Relaxed surfaces of PtC (Fm-3m)

Miller indices refer to the conventional cell with roughly a = 4.5 Å. A slab's termination, or an adsorbate's site, needn't be the most stable one. Unless it was free, the lattice is the bulk crystal's, which may come from another functional.

A (110) slab (20 C and 20 Pt atoms), relaxed in r2SCAN with the first 20 atoms held:
40
Lattice="4.4483 0 0 0 6.2908 0 0 0 29.9471" pbc="T T F"
C 0 1.573 11.828
Pt 2.224 1.573 11.828
C 0 4.718 11.828
Pt 2.224 4.718 11.828
Pt 0 0 13.401
C 2.224 0 13.401
Pt 0 3.145 13.401
C 2.224 3.145 13.401
C 0 1.573 14.974
Pt 2.224 1.573 14.974
C 0 4.718 14.974
Pt 2.224 4.718 14.974
Pt 0 0 16.546
C 2.224 0 16.546
Pt 0 3.145 16.546
C 2.224 3.145 16.546
C 0 1.573 18.119
Pt 2.224 1.573 18.119
C 0 4.718 18.119
Pt 2.224 4.718 18.119
C 2.224 0 7.027
Pt 0 0 7.199
Pt 2.224 1.605 8.073
Pt 2.224 4.685 8.073
C 0 1.514 8.679
C 0 4.777 8.679
Pt 0 3.145 9.822
Pt 0 0 10.097
C 2.224 0 10.539
C 2.224 3.145 10.45
C 2.224 0 19.408
C 2.224 3.145 19.497
Pt 0 0 19.851
Pt 0 3.145 20.125
C 0 1.514 21.268
C 0 4.777 21.268
Pt 2.224 1.605 21.874
Pt 2.224 4.685 21.874
Pt 0 0 22.748
C 2.224 0 22.92

A (110) slab (10 C and 10 Pt atoms), relaxed in r2SCAN with the first 8 atoms held:
20
Lattice="3.1454 0 0 0 4.4483 0 0 0 28.3744" pbc="T T F"
C 1.573 0 11.828
Pt 1.573 2.224 11.828
Pt 0 0 13.401
C 0 2.224 13.401
C 1.573 0 14.974
Pt 1.573 2.224 14.974
Pt 0 0 16.546
C 0 2.224 16.546
C 0 2.224 6.87
Pt 0 0 6.958
Pt 1.573 2.224 8.13
C 1.573 0 8.683
Pt 0 0 10.026
C 0 2.224 10.475
C 1.573 0 17.899
Pt 1.573 2.224 18.348
C 0 2.224 19.691
Pt 0 0 20.244
Pt 1.573 2.224 21.417
C 1.573 0 21.505
